Relaxed structures: Cmcm ZrGe2(010) on I-42d CaGeN2(001)

2 cells of ZrGe2(010) on 1 of CaGeN2(001), with [10-1] along [010]; the film is strained by +2.1% and +0.9% in the plane and −1.0% along its normal. The learned potential PET-MAD placed the film on the substrate, for up to three pairs of terminations. DFT then relaxed up to 6 Å on each side of the interface, with the rest of the substrate held and the rest of the film rigid, and the same atoms of each slab alone.

The interface (11 Ca, 27 Ge, 22 N and 8 Zr atoms), relaxed in r2SCAN+rVV10:
68
Lattice="5.4352 0 0 0 5.4352 0 0 0 46.08" pbc="T T F"
N 0.778 1.96 6.529
Ca 2.791 2.735 6.914
Ge 0.262 0.447 7.202
N 1.355 4.582 7.914
N 4.088 0.88 8.004
Ca 0.104 2.784 8.85
Ge 2.734 5.411 8.873
N 3.634 4.009 9.692
N 1.813 1.285 9.828
Ge 2.728 2.687 10.646
Ca 5.413 0.003 10.653
N 1.351 3.634 11.495
N 4.066 1.784 11.568
Ca 2.718 0 12.413
Ge 0 2.718 12.413
N 0.928 1.359 13.296
N 4.507 4.076 13.296
Ge 0 0 14.179
Ca 2.718 2.718 14.179
N 4.076 0.928 15.063
N 1.359 4.507 15.063
Ge 2.718 0 15.946
Ca 0 2.718 15.946
N 1.789 1.359 16.829
N 3.646 4.076 16.829
Ca 0 0 17.713
Ge 2.718 2.718 17.713
N 4.076 1.789 18.596
N 1.359 3.646 18.596
Ca 2.718 0 19.48
Ge 0 2.718 19.48
N 0.938 1.286 20.205
N 4.538 4.015 20.497
Ge 0.048 0.029 21.231
Ca 2.56 2.718 21.273
N 4.156 0.962 22.116
N 1.369 4.639 22.273
Ge 2.73 0.25 23.069
Ca 5.191 2.916 23.115
N 1.839 1.839 23.44
Ca 0.184 0.261 24.447
N 3.359 4.645 24.506
Ge 2.539 2.872 24.91
N 4.271 1.98 25.287
Zr 3.252 0.367 26.631
Zr 0.264 2.809 26.829
Ge 0.514 0.105 27.35
Ge 3.027 3.06 27.665
Ge 4.449 1.63 29.191
Ge 1.684 4.421 29.33
Zr 1.696 1.68 29.978
Zr 4.423 4.4 29.981
Ge 0.34 0.323 32.145
Ge 3.056 0.319 32.145
Ge 0.339 3.037 32.145
Ge 3.058 3.04 32.145
Zr 4.413 1.679 34.322
Zr 1.695 4.396 34.322
Ge 1.696 1.678 35.023
Ge 4.414 4.396 35.023
Ge 3.054 0.327 36.884
Ge 0.336 3.045 36.884
Zr 0.336 0.328 37.318
Zr 3.054 3.045 37.318
Ge 1.698 1.677 39.603
Ge 4.416 1.683 39.597
Ge 1.698 4.4 39.597
Ge 4.415 4.394 39.603

The strained slab of Cmcm ZrGe2(010) alone (16 Ge and 8 Zr atoms), relaxed in r2SCAN+rVV10:
24
Lattice="5.4352 0 0 0 5.4352 0 0 0 25.6" pbc="T T F"
Ge 0.317 0.31 6.496
Ge 3.034 3.028 6.496
Zr 3.034 0.31 6.571
Zr 0.317 3.028 6.571
Ge 4.391 1.671 8.643
Ge 1.673 4.388 8.643
Zr 1.673 1.67 9.424
Zr 4.391 4.388 9.424
Ge 0.316 0.314 11.598
Ge 3.032 0.31 11.598
Ge 0.314 3.028 11.598
Ge 3.033 3.031 11.598
Zr 4.388 1.67 13.775
Zr 1.67 4.387 13.775
Ge 1.671 1.669 14.476
Ge 4.389 4.387 14.476
Ge 3.029 0.319 16.337
Ge 0.312 3.036 16.337
Zr 0.311 0.319 16.771
Zr 3.029 3.036 16.771
Ge 4.391 1.674 19.05
Ge 1.674 4.392 19.05
Ge 1.673 1.668 19.056
Ge 4.391 4.385 19.056

The interface (11 Ca, 27 Ge, 22 N and 8 Zr atoms), relaxed in r2SCAN+rVV10:
68
Lattice="5.4352 0 0 0 5.4352 0 0 0 48" pbc="T T F"
N 0.778 1.96 7.276
Ca 2.791 2.735 7.661
Ge 0.262 0.447 7.949
N 1.355 4.582 8.661
N 4.088 0.88 8.751
Ca 0.104 2.784 9.597
Ge 2.734 5.411 9.62
N 3.634 4.009 10.439
N 1.813 1.285 10.576
Ca 5.413 0.003 11.4
Ge 2.728 2.687 11.393
N 1.351 3.634 12.242
N 4.066 1.784 12.316
Ca 2.718 0 13.16
Ge 0 2.718 13.16
N 0.928 1.359 14.043
N 4.507 4.076 14.043
Ge 0 0 14.926
Ca 2.718 2.718 14.926
N 4.076 0.928 15.81
N 1.359 4.507 15.81
Ge 2.718 0 16.693
Ca 0 2.718 16.693
N 1.789 1.359 17.576
N 3.646 4.076 17.576
Ca 0 0 18.46
Ge 2.718 2.718 18.46
N 4.076 1.789 19.343
N 1.359 3.646 19.343
Ca 2.718 0 20.227
Ge 0 2.718 20.227
N 0.927 1.367 21.137
N 4.494 4.08 21.076
Ge 5.41 5.426 21.972
Ca 2.711 2.747 22.081
N 4.05 0.908 22.85
N 1.268 4.524 22.965
Ca 5.419 2.637 23.745
Ge 2.704 5.432 23.756
N 3.627 3.988 24.46
N 1.825 1.387 24.633
Ca 0.013 5.396 25.279
Ge 2.816 2.693 25.559
N 4.404 1.946 26.221
Ge 1.643 3.521 27.583
Ge 4.278 0.838 27.776
Zr 4.378 3.461 28.42
Zr 1.614 0.77 28.558
Ge 0.268 4.866 30.647
Ge 2.993 4.876 30.65
Ge 0.257 2.164 30.661
Ge 2.998 2.173 30.666
Zr 4.343 0.802 32.859
Zr 1.626 3.519 32.859
Ge 1.627 0.802 33.56
Ge 4.344 3.519 33.56
Ge 2.989 2.158 35.292
Ge 0.271 4.876 35.292
Zr 0.272 2.159 35.997
Zr 2.99 4.877 35.997
Ge 1.633 0.8 38.196
Ge 4.352 0.803 38.194
Ge 1.634 3.52 38.194
Ge 4.351 3.517 38.196
Zr 2.982 2.158 40.332
Zr 0.265 4.875 40.332
Ge 0.267 2.159 40.838
Ge 2.985 4.877 40.838

The strained slab of Cmcm ZrGe2(010) alone (16 Ge and 8 Zr atoms), relaxed in r2SCAN+rVV10:
24
Lattice="5.4352 0 0 0 5.4352 0 0 0 26.88" pbc="T T F"
Ge 4.356 0.811 7.07
Ge 1.638 3.528 7.068
Zr 1.638 0.811 7.665
Zr 4.356 3.529 7.665
Ge 0.281 2.171 9.832
Ge 2.998 2.17 9.837
Ge 0.28 4.888 9.837
Ge 2.998 4.888 9.832
Zr 4.356 0.812 12.018
Zr 1.638 3.529 12.018
Ge 1.639 0.812 12.719
Ge 4.356 3.53 12.719
Ge 3.001 2.169 14.45
Ge 0.283 4.886 14.45
Zr 0.284 2.169 15.156
Zr 3.002 4.887 15.156
Ge 1.645 0.81 17.354
Ge 4.364 0.813 17.352
Ge 1.646 3.531 17.352
Ge 4.363 3.528 17.354
Zr 2.994 2.168 19.491
Zr 0.277 4.886 19.491
Ge 0.279 2.169 19.997
Ge 2.997 4.887 19.997

The interface (11 Ca, 27 Ge, 22 N and 8 Zr atoms), relaxed in r2SCAN+rVV10:
68
Lattice="5.4352 0 0 0 5.4352 0 0 0 48" pbc="T T F"
N 0.778 1.96 7.437
Ca 2.791 2.735 7.822
Ge 0.262 0.447 8.11
N 1.355 4.582 8.822
N 4.088 0.88 8.912
Ca 0.104 2.784 9.758
Ge 2.734 5.411 9.781
N 3.634 4.009 10.6
N 1.813 1.285 10.737
Ca 5.413 0.003 11.561
Ge 2.728 2.687 11.554
N 1.351 3.634 12.403
N 4.066 1.784 12.477
Ca 2.718 0 13.321
Ge 0 2.718 13.321
N 0.928 1.359 14.204
N 4.507 4.076 14.204
Ge 0 0 15.088
Ca 2.718 2.718 15.088
N 4.076 0.928 15.971
N 1.359 4.507 15.971
Ge 2.718 0 16.854
Ca 0 2.718 16.854
N 1.789 1.359 17.738
N 3.646 4.076 17.738
Ca 0 0 18.621
Ge 2.718 2.718 18.621
N 4.076 1.789 19.504
N 1.359 3.646 19.504
Ca 2.718 0 20.388
Ge 0 2.718 20.388
N 0.933 1.347 21.251
N 4.509 4.048 21.316
Ge 5.434 0.007 22.147
Ca 2.661 2.724 22.26
N 4.081 0.929 23.016
N 1.308 4.563 23.143
Ca 5.359 2.75 23.835
Ge 2.729 0.051 23.936
N 1.823 1.555 24.612
N 3.626 4.094 24.781
Ca 0.1 0.077 25.515
Ge 2.739 2.725 25.738
N 4.316 1.967 26.493
Ge 1.674 3.37 27.901
Ge 4.656 3.395 27.919
Ge 1.587 0.566 28.025
Ge 4.218 0.771 28.065
Zr 2.96 4.577 30.104
Zr 0.27 1.879 30.188
Ge 0.26 4.599 30.849
Ge 2.977 1.867 30.855
Ge 1.622 0.517 32.627
Ge 4.34 3.235 32.627
Zr 4.34 0.518 33.333
Zr 1.623 3.236 33.333
Ge 0.262 1.879 35.509
Ge 2.981 1.875 35.508
Ge 0.263 4.593 35.508
Ge 2.979 4.597 35.509
Zr 1.618 0.518 37.654
Zr 4.336 3.235 37.654
Ge 4.335 0.52 38.438
Ge 1.617 3.238 38.438
Zr 2.978 1.878 40.465
Zr 0.26 4.596 40.465
Ge 0.263 1.878 40.559
Ge 2.98 4.596 40.559

The strained slab of Cmcm ZrGe2(010) alone (16 Ge and 8 Zr atoms), relaxed in r2SCAN+rVV10:
24
Lattice="5.4352 0 0 0 5.4352 0 0 0 25.6" pbc="T T F"
Ge 1.634 0.517 6.431
Ge 4.351 3.235 6.431
Ge 4.352 0.517 6.554
Ge 1.634 3.234 6.554
Zr 0.275 1.876 8.802
Zr 2.993 4.593 8.802
Ge 2.993 1.876 9.208
Ge 0.275 4.593 9.208
Ge 1.634 0.517 11.123
Ge 4.352 3.234 11.123
Zr 4.352 0.518 11.829
Zr 1.635 3.235 11.829
Ge 0.274 1.878 14.005
Ge 2.993 1.875 14.005
Ge 0.275 4.592 14.005
Ge 2.991 4.596 14.005
Zr 1.63 0.517 16.15
Zr 4.348 3.234 16.15
Ge 4.347 0.519 16.934
Ge 1.629 3.237 16.934
Zr 2.99 1.877 18.961
Zr 0.272 4.595 18.961
Ge 0.275 1.877 19.055
Ge 2.992 4.595 19.055
